Relaxed structures: Fm-3m Ag(111) on P42/mnm TaO2(100)

4 cells of Ag(111) on 2 of TaO2(100), with [1-10] along [001]; the film is strained by −1.0% and −1.2% in the plane and +1.0% along its normal. The learned potential PET-MAD placed the film on the substrate, for up to three pairs of terminations. DFT then relaxed up to 6 Å on each side of the interface, with the rest of the substrate held and the rest of the film rigid, and the same atoms of each slab alone.

The interface (Ag20O20Ta10), relaxed in r2SCAN+rVV10:
50
Lattice="-5.7068 0 0 -2.8534 -4.948 0 0 0 38.4" pbc="T T F"
O -7.13 -4.563 7.445
O -4.277 -4.563 7.445
Ta -5.702 -0.053 8.681
Ta -2.848 -0.053 8.681
O -4.277 -1.332 9.374
O -1.424 -1.332 9.374
O -5.711 -3.665 10.032
O -2.858 -3.665 10.032
Ta -7.134 -2.494 11.058
Ta -4.281 -2.494 11.058
O -5.711 -1.332 12.027
O -2.858 -1.332 12.027
O -7.136 -3.845 12.478
O -4.283 -3.845 12.478
Ta -2.853 0 13.523
Ta 0 0 13.523
O -4.273 -1.117 14.474
O -1.436 -1.116 14.474
O -5.712 -3.494 14.77
O -2.855 -3.58 15.024
Ta -7.006 -2.467 16.032
Ta -4.41 -2.468 16.033
O -2.854 -1.158 16.738
O -5.707 -1.202 16.836
O -7.297 -3.459 17.786
O -4.118 -3.45 17.796
Ta -5.703 -4.685 17.932
Ta -2.85 -4.419 19.062
O -4.189 -0.567 19.167
O -1.51 -0.573 19.154
Ag -5.703 -3.216 21.544
Ag -2.848 -3.222 21.527
Ag -4.276 -0.755 21.636
Ag -1.429 -0.755 21.621
Ag -4.286 -2.406 23.938
Ag -1.438 -2.406 23.933
Ag -5.715 -4.877 23.954
Ag -2.864 -4.877 23.973
Ag -7.168 -4.067 26.313
Ag -4.315 -4.067 26.313
Ag -5.742 -1.593 26.313
Ag -2.888 -1.593 26.313
Ag -5.741 -3.246 28.685
Ag -2.888 -3.246 28.685
Ag -4.314 -0.772 28.685
Ag -1.461 -0.772 28.685
Ag -5.742 -4.892 31.07
Ag -2.888 -4.892 31.07
Ag -4.315 -2.418 31.07
Ag -1.462 -2.418 31.07

The strained slab of Fm-3m Ag(111) alone (Ag20), relaxed in r2SCAN+rVV10:
20
Lattice="-5.7068 0 0 -2.8534 -4.948 0 0 0 23.04" pbc="T T F"
Ag -5.696 -3.217 6.761
Ag -2.843 -3.216 6.765
Ag -4.27 -0.742 6.766
Ag -1.417 -0.741 6.764
Ag -5.699 -4.859 9.153
Ag -2.847 -4.86 9.153
Ag -4.273 -2.385 9.153
Ag -1.42 -2.385 9.153
Ag -7.126 -4.033 11.522
Ag -4.273 -4.033 11.522
Ag -5.7 -1.559 11.522
Ag -2.846 -1.559 11.522
Ag -5.699 -3.212 13.894
Ag -2.846 -3.212 13.894
Ag -4.272 -0.738 13.894
Ag -1.419 -0.738 13.894
Ag -5.7 -4.858 16.279
Ag -2.846 -4.858 16.279
Ag -4.273 -2.384 16.279
Ag -1.42 -2.384 16.279
